Relaxed point defects in Ge3As2Se6 (R-3m)

Each is one defect in a periodic cell, named by the atoms that it adds and removes. Nearby atoms may have rearranged, and its site needn't be the most stable one. Unless it was free, the lattice is the bulk crystal's, which may come from another functional.

One Se vacancy (As14Ge21Se41, charge +2), loosely relaxed in r2SCAN+rVV10:
76
Lattice="-7.7361 -6.6996 0 1.934 -10.0495 0 -3.868 -2.2332 19.0284" pbc="T T T"
Ge -5.682 -10.023 0.043
Ge 0.082 -6.715 0.012
Ge -5.824 -16.719 0.076
Ge -3.831 -13.374 0.084
Ge -3.838 -6.696 0.128
Ge -1.842 -3.302 0.098
Se -5.871 -14.538 1.619
Se -3.927 -11.188 1.618
Se -0.026 -11.178 1.576
Se -5.87 -7.843 1.611
Se -2.013 -7.828 1.645
Se -3.966 -4.516 1.629
Se -0.069 -4.502 1.633
Ge -7.607 -8.888 3.347
Ge -1.777 -5.535 3.327
Ge -5.656 -12.191 3.36
Ge -1.85 -12.229 3.43
Ge -3.751 -8.864 3.365
Ge 0.134 -8.847 3.398
Ge -5.649 -5.496 3.386
Se -3.843 -13.38 4.879
Se -5.815 -10.05 4.922
Se -1.938 -10.046 4.93
Se -7.731 -6.703 4.931
Se -3.861 -6.689 4.932
Se 0.006 -6.685 4.896
Se -1.944 -3.329 4.941
As -7.472 -11.067 6.748
As -3.591 -11.051 6.714
As -5.575 -7.672 6.72
As -3.644 -4.323 6.694
As -1.644 -1.045 6.692
As -5.666 -14.453 6.814
As -1.748 -7.663 6.752
Se -7.672 -15.571 8.107
Se -5.805 -12.258 8.137
Se -1.904 -12.255 8.094
Se -7.681 -8.88 8.106
Se -3.791 -8.883 8.086
Se -5.835 -5.568 8.14
Se -1.94 -5.539 8.103
Se -2.068 -10.228 10.818
Se -5.821 -10.063 10.841
Se -4.03 -13.477 10.904
Se -3.929 -6.797 10.886
Se -2.096 -3.472 10.879
Se -7.841 -13.375 10.962
As -3.922 -11.157 12.183
As -10.038 -8.044 12.219
As -5.624 -7.979 12.245
As -3.981 -4.592 12.323
As -7.887 -11.182 12.358
As -1.839 -7.719 12.425
As -5.738 -14.335 12.453
Se -9.753 -12.319 13.944
Se -1.939 -12.269 13.885
Se -4.079 -8.97 13.932
Se -5.895 -12.367 13.993
Se -7.901 -15.667 14.098
Se -7.852 -9.019 14.15
Se -5.852 -5.554 14.089
Ge -7.744 -13.455 15.71
Ge -9.591 -10.01 15.74
Ge -5.876 -9.992 15.729
Ge -1.858 -10.01 15.705
Ge -7.765 -6.76 15.692
Ge -3.912 -13.519 15.834
Ge -3.977 -6.683 15.848
Se -5.887 -14.54 17.306
Se -7.845 -11.227 17.339
Se -9.746 -7.802 17.259
Se -5.915 -7.849 17.282
Se -9.779 -14.576 17.351
Se -3.98 -11.209 17.394
Se -4.018 -4.552 17.389
Ge -5.693 -12.242 18.997

One Se vacancy (As14Ge21Se41, charge -2), relaxed in r2SCAN+rVV10:
76
Lattice="-7.7361 -6.6996 0 1.934 -10.0495 0 -3.868 -2.2332 19.0284" pbc="T T T"
Ge -2.066 -10.09 0.039
Ge -2.074 -3.424 0.044
Ge -5.872 -10.139 0.061
Se -3.809 -11.118 1.701
Se -5.865 -7.757 1.68
Se 0.066 -4.451 1.709
Se -3.793 -4.417 1.718
Se -5.786 -14.5 1.794
Se 0.06 -11.153 1.79
Se -1.922 -7.824 1.766
Ge -0.065 -8.985 3.242
Ge -3.78 -8.954 3.334
Ge -7.764 -8.831 3.26
Ge -5.884 -12.282 3.379
Ge -1.954 -12.281 3.401
Ge -5.972 -5.577 3.371
Ge -1.988 -5.58 3.419
Se -7.695 -6.655 4.929
Se -3.825 -13.346 5.036
Se -1.99 -10.043 4.957
Se -3.827 -6.663 5.016
Se 0.033 -6.668 5.005
Se -1.923 -3.357 5.042
Se -5.767 -10.078 5.054
As -4.009 -11.167 6.494
As -7.732 -11.383 6.595
As -2.23 -7.739 6.669
As -3.71 -4.255 6.732
As -5.798 -14.586 6.944
As 0.104 -11.107 6.935
As -5.901 -7.721 6.859
Se -5.809 -12.326 8.131
Se -3.948 -8.807 8.118
Se -1.896 -5.611 8.059
Se -1.71 -12.218 8.185
Se -7.663 -8.806 8.211
Se -7.627 -15.677 8.288
Se -5.836 -5.546 8.255
Se -1.825 -3.577 10.722
Se -3.628 -13.409 10.834
Se -5.906 -10.111 10.845
Se -3.815 -6.72 10.82
Se -7.68 -13.557 10.96
Se -2.072 -10.056 10.96
As -8.268 -7.161 11.316
As -3.679 -4.516 12.032
As -7.767 -11.175 12.125
As -3.701 -11.372 12.222
As -6.052 -7.894 12.155
As -2.238 -7.996 12.261
As -6.14 -14.789 12.351
Se -8.16 -8.445 13.407
Se -1.974 -12.288 14.125
Se -3.828 -8.962 14.116
Se -7.709 -15.532 14.177
Se -9.674 -12.279 14.23
Se -5.827 -12.286 14.248
Se -5.781 -5.632 14.177
Ge -3.887 -13.432 15.601
Ge -2.084 -10.124 15.616
Ge -7.71 -6.651 15.561
Ge -3.904 -6.75 15.616
Ge -7.738 -13.407 15.653
Ge -9.793 -10.167 15.67
Ge -5.922 -10.214 15.794
Se -3.958 -11.067 17.247
Se -3.734 -4.392 17.376
Se -5.807 -14.551 17.47
Se -9.675 -14.53 17.524
Se -7.67 -11.137 17.513
Se -9.648 -7.81 17.541
Se -5.779 -7.77 17.518
Ge -7.789 -15.68 18.986
Ge -11.495 -8.956 19.009
Ge -7.754 -8.888 19.017
Ge -3.903 -8.888 18.959

One As vacancy (As13Ge21Se42, charge -3), loosely relaxed in r2SCAN+rVV10:
76
Lattice="-7.7361 -6.6996 0 1.934 -10.0495 0 -3.868 -2.2332 19.0284" pbc="T T T"
Ge -5.809 -16.712 0.034
Ge -3.913 -13.408 0.01
Ge -5.84 -10.089 0.048
Ge -1.958 -10.051 0.043
Ge -3.885 -6.706 0.033
Ge -0.041 -6.709 0.029
Ge -1.955 -3.397 0.053
Se -5.755 -14.503 1.525
Se -1.86 -7.795 1.547
Se -3.851 -11.187 1.592
Se 0.022 -11.151 1.606
Se -5.71 -7.794 1.583
Se -3.786 -4.439 1.564
Se 0.042 -4.432 1.551
Ge -5.592 -12.226 3.431
Ge -1.82 -12.203 3.387
Ge -7.738 -8.97 3.387
Ge 0.065 -8.899 3.403
Ge -3.899 -8.77 3.404
Ge -5.78 -5.559 3.389
Ge -1.972 -5.543 3.391
Se -5.7 -10.002 4.796
Se -3.788 -13.351 4.881
Se -1.821 -10.003 4.882
Se -7.655 -6.653 4.855
Se 0.034 -6.652 4.92
Se -3.849 -6.631 4.859
Se -1.857 -3.314 4.876
As -5.454 -14.55 6.69
As -1.562 -7.506 6.724
As -7.745 -10.998 6.836
As -0.199 -11.043 6.763
As -3.838 -11.045 6.906
As -5.748 -7.797 6.908
Se -7.646 -15.507 8.042
Se -1.919 -12.077 8.1
Se -5.687 -5.602 8.05
Se -1.714 -5.459 8.079
Se -5.615 -12.297 8.152
Se -7.743 -8.932 8.196
Se -3.92 -8.861 8.204
Se -7.715 -13.471 10.925
Se -3.848 -13.474 10.917
Se -5.871 -10.145 10.941
Se -1.983 -10.07 10.931
Se -7.815 -6.782 10.929
Se -3.863 -6.737 10.885
Se -1.986 -3.414 10.929
As -6.047 -14.619 12.347
As -7.913 -11.287 12.344
As -4.088 -11.309 12.349
As -6.079 -7.952 12.343
As -9.907 -7.9 12.338
As -2.18 -7.934 12.336
As -4.027 -4.582 12.3
Se -5.818 -12.315 14.039
Se -7.745 -8.964 14.021
Se -3.87 -8.966 14.041
Se -7.751 -15.657 14.055
Se -9.673 -12.308 14.072
Se -1.959 -12.309 14.061
Se -5.803 -5.639 14.076
Ge -7.843 -13.467 15.73
Ge -3.954 -13.503 15.721
Ge -9.796 -10.137 15.708
Ge -5.902 -10.116 15.732
Ge -2.035 -10.13 15.708
Ge -7.823 -6.737 15.724
Ge -3.98 -6.749 15.679
Se -9.617 -14.514 17.322
Se -5.768 -14.522 17.297
Se -7.678 -11.157 17.314
Se -3.846 -11.185 17.324
Se -9.656 -7.841 17.331
Se -5.77 -7.814 17.305
Se -3.829 -4.463 17.283

One Ge vacancy (As14Ge20Se42, charge -2), loosely relaxed in r2SCAN+rVV10:
76
Lattice="-7.7361 -6.6996 0 1.934 -10.0495 0 -3.868 -2.2332 19.0284" pbc="T T T"
Ge -5.731 -10.03 0.028
Se -5.889 -7.847 1.637
Se -3.957 -4.483 1.647
Se -5.874 -14.552 1.664
Se -3.964 -11.182 1.668
Se -0.083 -11.189 1.668
Se -2.013 -7.834 1.673
Se -0.101 -4.488 1.652
Ge 0.109 -8.885 3.249
Ge -5.694 -12.261 3.281
Ge -1.797 -12.226 3.35
Ge -7.653 -8.905 3.26
Ge -3.762 -8.863 3.308
Ge -5.697 -5.515 3.295
Ge -1.839 -5.542 3.315
Se -3.907 -13.402 4.914
Se -5.834 -10.049 4.946
Se -1.978 -10.045 4.935
Se -7.766 -6.704 4.924
Se -3.895 -6.691 4.926
Se -0.05 -6.692 4.943
Se -1.968 -3.34 4.931
As -5.598 -7.768 6.648
As -5.589 -14.442 6.662
As -7.492 -11.064 6.661
As -3.641 -11.085 6.714
As 0.258 -11.061 6.651
As -1.712 -7.71 6.668
As -3.677 -4.387 6.735
Se -7.748 -15.599 8.058
Se -1.948 -12.258 8.127
Se -5.819 -12.244 8.078
Se -7.706 -8.862 8.059
Se -3.892 -8.919 8.086
Se -5.825 -5.54 8.065
Se -1.974 -5.537 8.117
Se -7.867 -6.75 10.91
Se -4.057 -6.743 10.948
Se -1.902 -3.325 10.929
Se -7.812 -13.567 10.965
Se -4.027 -13.527 10.951
Se -5.867 -10.074 10.97
Se -2.044 -10.12 11.012
As -9.613 -7.915 12.221
As -5.84 -14.529 12.254
As -5.738 -7.843 12.326
As -7.758 -10.91 12.408
As -4.172 -4.673 12.408
As -3.823 -11.091 12.49
As -1.697 -7.956 12.464
Se -5.846 -5.616 14.02
Se -7.81 -15.656 14.136
Se -7.831 -8.955 14.086
Se -3.986 -9.003 14.089
Se -9.781 -12.321 14.186
Se -5.9 -12.308 14.158
Se -2.049 -12.307 14.154
Ge -3.877 -13.414 15.629
Ge -7.7 -13.42 15.715
Ge -9.606 -10.09 15.687
Ge -5.788 -10.074 15.695
Ge -1.846 -10.09 15.739
Ge -3.801 -6.622 15.756
Se -5.891 -14.568 17.415
Se -9.782 -14.547 17.378
Se -7.849 -11.189 17.402
Se -3.978 -11.222 17.382
Se -5.901 -7.87 17.431
Se -9.734 -7.814 17.362
Se -3.967 -4.519 17.362
Ge -5.72 -12.38 18.935
Ge -3.904 -8.881 18.906
Ge -7.643 -15.588 18.991
Ge -7.596 -8.903 19.021
Ge -11.469 -8.848 18.973
Ge -5.751 -5.594 18.963

One interstitial Se atom (As14Ge21Se43, charge -2), relaxed in r2SCAN+rVV10:
78
Lattice="-7.7361 -6.6996 0 1.934 -10.0495 0 -3.868 -2.2332 19.0284" pbc="T T T"
Se -5.875 -7.686 1.388
Se -5.71 -14.456 1.468
Se -3.808 -11.129 1.458
Se 0.043 -11.087 1.517
Se -1.829 -7.727 1.477
Se -3.753 -4.445 1.503
Se 0.121 -4.401 1.514
Ge -0.218 -8.928 3.037
Ge -2.075 -12.124 3.113
Ge -4.09 -8.814 3.126
Ge -2.017 -5.506 3.212
Ge -5.802 -12.234 3.306
Ge -7.679 -8.957 3.372
Ge -5.724 -5.522 3.414
Se -2.147 -9.849 4.303
Se -5.709 -10.016 4.736
Se -3.753 -6.649 4.713
Se -3.757 -13.316 4.805
Se -1.801 -3.366 4.847
Se 0.142 -6.655 4.894
Se -7.509 -6.636 4.91
As -7.984 -11.261 6.39
Se -0.652 -10.686 6.45
As -5.929 -7.626 6.491
As -5.623 -14.143 6.67
As -3.814 -4.519 6.803
As -1.479 -8.41 6.915
As -3.347 -11.306 7.088
Se -5.638 -5.654 8.015
Se -1.847 -5.502 7.991
Se -5.559 -12.151 8.056
Se -7.418 -8.837 8.072
Se -3.438 -9.1 8.236
Se -7.26 -15.062 8.508
Se -2.066 -12.804 8.553
As -7.481 -17.62 8.663
Se -3.85 -6.753 10.927
Se -4.013 -13.481 11.022
Se -7.721 -13.28 11.01
Se -5.786 -10.07 10.955
Se -1.854 -10.134 10.969
Se -7.636 -6.662 11.013
Se -1.888 -3.369 10.982
As -2.143 -7.874 12.34
As -5.988 -14.477 12.43
As -7.984 -11.206 12.405
As -4.156 -11.191 12.388
As -9.876 -7.887 12.415
As -5.991 -7.865 12.354
As -4.169 -4.556 12.362
Se -7.747 -15.634 14.117
Se -9.661 -12.29 14.074
Se -1.925 -12.297 14.07
Se -5.79 -12.237 14.098
Se -7.692 -8.883 14.117
Se -3.832 -8.92 14.056
Se -5.797 -5.558 14.076
Ge -2.063 -10.061 15.636
Ge -7.868 -13.442 15.685
Ge -3.988 -13.369 15.734
Ge -9.794 -10.072 15.655
Ge -5.922 -10.032 15.734
Ge -7.869 -6.733 15.657
Ge -3.985 -6.696 15.74
Se -9.611 -14.471 17.277
Se -5.716 -14.476 17.338
Se -7.679 -11.131 17.282
Se -3.843 -11.102 17.256
Se -9.609 -7.788 17.276
Se -5.721 -7.76 17.315
Se -3.822 -4.426 17.266
Ge -5.859 -12.274 18.903
Ge -7.898 -8.902 18.918
Ge -7.858 -15.626 18.956
Ge -9.804 -12.199 18.951
Ge -2.044 -12.194 19.012
Ge -3.88 -8.892 19.013
Ge -5.878 -5.586 18.977

One interstitial Se atom (As14Ge21Se43, charge -3, atomic moments summing to 0.6 μB), relaxed in r2SCAN+rVV10:
78
Lattice="-7.7361 -6.6996 0 1.934 -10.0495 0 -3.868 -2.2332 19.0284" pbc="T T T"
Se -5.885 -7.711 1.389
Se -5.735 -14.482 1.455
Se -3.814 -11.136 1.45
Se 0.01 -11.129 1.47
Se -1.861 -7.754 1.484
Se -3.803 -4.456 1.471
Se 0.093 -4.431 1.492
Ge -1.974 -12.163 3.139
Ge -3.981 -8.765 3.106
Ge -0.124 -8.834 3.117
Ge -5.792 -12.302 3.283
Ge -7.67 -8.942 3.384
Ge -5.692 -5.56 3.4
Ge -1.895 -5.454 3.367
Se -2.106 -9.869 4.292
Se -5.735 -10.039 4.722
Se -3.727 -6.666 4.731
Se -3.757 -13.365 4.805
Se 0.107 -6.692 4.75
Se -7.504 -6.72 4.881
Se -1.843 -3.298 4.864
As -5.862 -7.767 6.505
As -7.611 -11.084 6.579
Se -0.672 -10.574 6.553
As -5.494 -14.295 6.691
As -3.644 -4.488 6.773
As -1.49 -8.208 6.913
As -3.188 -11.219 6.962
Se -5.594 -12.186 7.935
Se -7.375 -9.02 7.988
Se -5.674 -5.665 7.966
Se -1.77 -5.434 8.037
Se -3.467 -9.025 8.154
Se -2.104 -12.783 8.5
Se -7.361 -14.995 8.567
As -7.627 -17.407 8.816
Se -5.802 -10.073 10.948
Se -3.907 -6.746 10.946
Se -4.044 -13.452 11.015
Se -7.776 -13.279 11.035
Se -1.953 -10.162 10.964
Se -7.671 -6.671 10.987
Se -1.933 -3.361 10.976
As -6.008 -7.873 12.338
As -6.011 -14.481 12.444
As -8.004 -11.203 12.411
As -4.123 -11.166 12.377
As -9.914 -7.923 12.428
As -2.185 -7.859 12.404
As -4.184 -4.54 12.358
Se -9.711 -12.293 14.05
Se -5.827 -5.563 14.045
Se -7.781 -15.634 14.092
Se -5.836 -12.264 14.103
Se -1.952 -12.298 14.058
Se -7.749 -8.887 14.101
Se -3.873 -8.93 14.056
Ge -7.85 -13.431 15.689
Ge -4.018 -13.392 15.712
Ge -9.779 -10.085 15.69
Ge -5.949 -10.052 15.729
Ge -2.064 -10.069 15.657
Ge -7.875 -6.734 15.671
Ge -3.985 -6.709 15.752
Se -3.873 -11.12 17.242
Se -9.655 -14.486 17.27
Se -5.761 -14.494 17.3
Se -7.719 -11.143 17.256
Se -9.641 -7.794 17.265
Se -5.768 -7.785 17.292
Se -3.843 -4.456 17.261
Ge -7.804 -15.619 18.98
Ge -5.836 -12.271 18.96
Ge -9.771 -12.235 18.968
Ge -2.04 -12.233 19.001
Ge -7.861 -8.873 18.953
Ge -3.873 -8.892 19.005
Ge -5.872 -5.59 18.998

One interstitial As atom (As15Ge21Se42, charge +3), loosely relaxed in r2SCAN+rVV10:
78
Lattice="-7.7361 -6.6996 0 1.934 -10.0495 0 -3.868 -2.2332 19.0284" pbc="T T T"
Ge -3.795 -13.363 0.015
Ge -7.714 -6.725 0.002
Ge -3.796 -6.731 0.079
Se -5.826 -14.513 1.647
Se -3.886 -11.145 1.608
Se -0.038 -11.146 1.633
Se -5.868 -7.798 1.611
Se -3.921 -4.481 1.648
Se -0.046 -4.472 1.628
Se -1.982 -7.795 1.668
Ge -5.754 -12.202 3.157
Ge -7.617 -8.884 3.228
Ge -1.855 -5.5 3.212
Ge -5.744 -5.439 3.169
Ge -1.823 -12.132 3.276
Ge 0.069 -8.88 3.342
Ge -3.707 -8.858 3.367
Se -3.897 -13.354 4.832
Se -5.833 -10.015 4.91
Se -1.911 -9.999 4.878
Se -7.731 -6.679 4.904
Se -3.848 -6.686 4.947
Se -0.038 -6.642 4.884
Se -1.959 -3.292 4.899
As -5.628 -14.362 6.326
As -2.012 -7.443 6.539
As -7.481 -11.06 6.619
As -3.585 -4.171 6.607
As -1.65 -1.044 6.615
As -3.663 -11.05 6.714
As -5.685 -7.865 6.673
Se -5.756 -12.181 7.985
Se -5.907 -5.546 8.005
Se -2.003 -5.454 8.043
Se -7.785 -15.719 8.059
Se -1.887 -12.201 8.08
Se -7.655 -8.893 8.058
Se -3.856 -8.895 8.063
As -5.917 -15.076 9.434
Se -7.928 -13.364 10.983
Se -3.826 -13.415 11.003
Se -5.771 -10.129 10.953
Se -2.017 -10.133 10.968
Se -3.886 -6.839 10.97
Se -2.057 -3.412 11.015
Se -7.755 -6.782 11.066
As -3.952 -11.253 12.312
As -1.936 -7.802 12.33
As -7.944 -11.259 12.408
As -5.559 -8.049 12.368
As -9.979 -7.937 12.401
As -3.986 -4.458 12.405
As -5.823 -14.707 12.702
Se -7.751 -15.658 14.136
Se -9.678 -12.306 14.11
Se -1.965 -12.327 14.088
Se -3.938 -8.966 14.134
Se -5.852 -12.329 14.165
Se -7.804 -8.974 14.188
Se -5.902 -5.6 14.157
Ge -3.955 -13.461 15.728
Ge -7.751 -13.403 15.669
Ge -9.587 -10.063 15.694
Ge -5.822 -10.063 15.691
Ge -7.793 -6.819 15.721
Ge -1.929 -10.129 15.921
Ge -3.888 -6.796 15.865
Se -9.728 -14.55 17.401
Se -5.84 -14.517 17.416
Se -7.784 -11.183 17.418
Se -3.9 -11.15 17.372
Se -9.736 -7.82 17.395
Se -5.844 -7.82 17.393
Se -3.931 -4.507 17.437
Ge -5.77 -12.304 18.996
Ge -9.616 -12.22 18.99
Ge -3.847 -8.923 18.994
Ge -5.751 -5.524 18.955

One interstitial Ge atom (As14Ge22Se42, charge +4), relaxed in r2SCAN+rVV10:
78
Lattice="-7.7361 -6.6996 0 1.934 -10.0495 0 -3.868 -2.2332 19.0284" pbc="T T T"
Se -5.699 -7.78 1.645
Se -5.692 -14.469 1.672
Se -3.798 -11.091 1.718
Se 0.119 -11.116 1.662
Se -1.805 -7.736 1.651
Se -3.797 -4.416 1.691
Se 0.106 -4.404 1.697
Ge -5.802 -12.323 3.224
Ge -7.743 -8.908 3.203
Ge -3.917 -8.937 3.197
Ge 0.004 -8.905 3.176
Ge -1.946 -5.55 3.193
Ge -5.738 -5.47 3.204
Ge -2.038 -12.247 3.268
Se -3.745 -13.361 4.841
Se -5.66 -10.026 4.929
Se 0.104 -6.644 4.937
Se -1.806 -3.267 4.944
Se -1.8 -9.988 4.992
Se -7.649 -6.648 4.986
Se -3.747 -6.619 4.971
As -5.969 -14.399 6.522
As 0.297 -10.927 6.54
As -5.738 -8.088 6.494
As -3.813 -4.607 6.521
As -3.63 -11.075 6.604
As -7.991 -11.032 6.568
As -1.94 -7.82 6.601
Se -7.596 -15.499 8.037
Se -7.587 -8.865 8.016
Se -3.757 -8.924 8.025
Se -1.874 -5.439 8.029
Se -1.847 -12.153 8.139
Se -5.539 -5.551 8.118
Se -5.622 -12.251 8.153
Ge -3.709 -13.392 8.946
Se -7.814 -6.763 10.949
Se -3.766 -6.762 10.91
Se -7.757 -13.496 10.984
Se -5.856 -10.004 10.994
Se -1.971 -10.049 10.952
Se -1.967 -3.439 10.983
Se -3.813 -13.498 11.28
As -6.109 -7.885 12.339
As -2.079 -7.942 12.3
As -3.78 -4.719 12.317
As -6.147 -14.754 12.408
As -7.919 -11.32 12.394
As -9.978 -7.917 12.387
As -4.174 -10.984 12.515
Se -5.811 -12.249 14.149
Se -7.739 -8.929 14.124
Se -3.878 -8.942 14.145
Se -7.75 -15.686 14.161
Se -9.618 -12.3 14.159
Se -1.938 -12.28 14.161
Se -5.79 -5.595 14.212
Ge -4 -13.475 15.679
Ge -9.806 -10.09 15.663
Ge -5.951 -10.118 15.702
Ge -2.097 -10.136 15.718
Ge -7.812 -6.768 15.67
Ge -4.06 -6.708 15.744
Ge -7.844 -13.472 15.759
Se -9.582 -14.486 17.421
Se -5.726 -14.473 17.422
Se -7.687 -11.157 17.421
Se -3.83 -11.131 17.448
Se -9.609 -7.795 17.446
Se -5.743 -7.775 17.42
Se -3.825 -4.444 17.397
Ge -7.819 -15.676 18.908
Ge -5.856 -5.589 18.95
Ge -9.761 -12.289 18.982
Ge -5.886 -12.282 18.968
Ge -2.035 -12.312 18.981
Ge -7.847 -8.956 18.983
Ge -3.951 -8.945 18.969

One interstitial Ge atom (As14Ge22Se42, charge +2), loosely relaxed in r2SCAN+rVV10:
78
Lattice="-7.7361 -6.6996 0 1.934 -10.0495 0 -3.868 -2.2332 19.0284" pbc="T T T"
Ge -3.869 -13.403 0.001
Ge -7.732 -6.696 0.008
Ge -3.836 -6.704 0.012
Se -5.792 -14.502 1.629
Se -3.847 -11.144 1.626
Se 0.009 -11.147 1.622
Se -5.796 -7.803 1.623
Se -1.927 -7.786 1.633
Se 0.009 -4.454 1.619
Se -3.855 -4.445 1.617
Ge -1.825 -12.161 3.226
Ge -7.591 -8.864 3.24
Ge -5.702 -12.165 3.259
Ge -3.768 -8.84 3.311
Ge 0.096 -8.831 3.285
Ge -5.696 -5.486 3.258
Ge -1.845 -5.502 3.25
Se -3.806 -13.336 4.838
Se -5.761 -9.995 4.881
Se -1.882 -10 4.879
Se -7.678 -6.656 4.856
Se -3.823 -6.654 4.897
Se 0.028 -6.643 4.85
Se -1.892 -3.293 4.908
As -5.599 -14.389 6.351
As 0.219 -11.057 6.598
As -3.583 -10.985 6.634
As -5.611 -7.742 6.621
As -1.808 -7.6 6.598
As -3.599 -4.258 6.605
As -7.561 -11.006 6.663
Se -5.788 -5.487 7.935
Se -7.759 -15.61 7.982
Se -5.72 -12.237 7.97
Se -1.816 -12.182 8.017
Se -7.659 -8.858 8.033
Se -3.785 -8.839 8.019
Se -1.866 -5.48 8.031
Ge -5.804 -14.537 9.504
Se -3.851 -13.419 11.038
Se -5.874 -10.119 10.988
Se -2.053 -10.143 11.003
Se -3.934 -6.798 10.989
Se -2.027 -3.439 11.005
Se -7.77 -13.49 11.084
Se -7.812 -6.727 11.057
As -7.933 -11.252 12.408
As -4.089 -11.277 12.418
As -9.964 -8 12.391
As -5.952 -7.987 12.365
As -2.174 -8.013 12.402
As -3.994 -4.675 12.415
As -5.993 -14.66 12.661
Se -9.717 -12.322 14.121
Se -1.986 -12.325 14.14
Se -7.778 -8.984 14.142
Se -3.915 -8.981 14.117
Se -7.799 -15.69 14.181
Se -5.862 -12.317 14.165
Se -5.838 -5.634 14.17
Ge -3.969 -13.504 15.743
Ge -9.759 -10.142 15.708
Ge -7.835 -13.497 15.757
Ge -2.041 -10.172 15.791
Ge -5.938 -10.12 15.767
Ge -7.83 -6.819 15.763
Ge -3.957 -6.788 15.769
Se -9.687 -14.53 17.406
Se -5.816 -14.522 17.391
Se -7.745 -11.169 17.401
Se -3.88 -11.177 17.398
Se -9.695 -7.832 17.394
Se -5.813 -7.82 17.401
Se -3.879 -4.489 17.389
Ge -9.697 -12.281 19.001
Ge -5.805 -12.288 19.008
Ge -3.867 -8.944 19.025
Ge -5.792 -5.572 19.023

One interstitial Ge atom (As14Ge22Se42, charge +3, atomic moments summing to 0.6 μB), loosely relaxed in r2SCAN+rVV10:
78
Lattice="-7.7361 -6.6996 0 1.934 -10.0495 0 -3.868 -2.2332 19.0284" pbc="T T T"
Se -5.689 -7.774 1.635
Se -1.802 -7.729 1.648
Se -5.693 -14.474 1.666
Se -3.78 -11.106 1.695
Se 0.121 -11.113 1.658
Se -3.77 -4.414 1.66
Se 0.119 -4.396 1.661
Ge -5.788 -12.32 3.204
Ge -3.921 -8.954 3.207
Ge -7.765 -8.905 3.249
Ge 0.018 -8.927 3.191
Ge -1.967 -5.554 3.194
Ge -2.03 -12.29 3.25
Ge -5.846 -5.548 3.337
Se -3.737 -13.358 4.823
Se -5.668 -10.019 4.899
Se -7.63 -6.64 4.893
Se -3.746 -6.62 4.919
Se 0.095 -6.642 4.929
Se -1.795 -3.254 4.938
Se -1.811 -9.993 4.98
As -5.989 -14.406 6.504
As -5.783 -8.028 6.482
As -3.81 -4.614 6.529
As -7.967 -11.069 6.579
As -3.673 -11.094 6.581
As 0.188 -10.998 6.647
As -1.969 -7.86 6.575
Se -7.61 -15.511 8.014
Se -3.777 -8.914 7.981
Se -7.592 -8.835 8
Se -1.866 -5.446 8.025
Se -5.669 -12.256 8.086
Se -1.798 -12.116 8.093
Se -5.527 -5.585 8.087
Ge -3.723 -13.4 8.949
Se -3.751 -6.744 10.924
Se -7.73 -13.477 10.991
Se -5.846 -10.003 11.005
Se -1.962 -10.044 10.955
Se -7.797 -6.738 10.957
Se -1.967 -3.415 10.984
Se -3.849 -13.509 11.313
As -6.107 -7.876 12.348
As -2.081 -7.937 12.311
As -8.047 -17.957 12.388
As -6.119 -14.726 12.426
As -7.93 -11.306 12.396
As -3.796 -4.716 12.359
As -4.18 -10.999 12.526
Se -9.608 -12.289 14.149
Se -5.801 -12.236 14.146
Se -7.718 -8.914 14.116
Se -3.861 -8.933 14.135
Se -7.748 -15.678 14.177
Se -1.929 -12.277 14.151
Se -5.763 -5.587 14.205
Ge -3.999 -13.472 15.693
Ge -9.802 -10.094 15.675
Ge -5.933 -10.103 15.727
Ge -2.077 -10.12 15.712
Ge -7.816 -6.771 15.678
Ge -7.835 -13.473 15.784
Ge -4.053 -6.716 15.762
Se -9.57 -14.482 17.413
Se -5.721 -14.471 17.418
Se -7.662 -11.146 17.411
Se -3.818 -11.129 17.439
Se -9.595 -7.786 17.434
Se -5.724 -7.771 17.421
Se -3.801 -4.427 17.382
Ge -7.821 -15.685 18.93
Ge -5.872 -12.288 18.947
Ge -9.77 -12.275 19.006
Ge -2.029 -12.317 18.983
Ge -7.843 -8.959 19.01
Ge -3.946 -8.95 19.004
Ge -5.877 -5.614 19.026
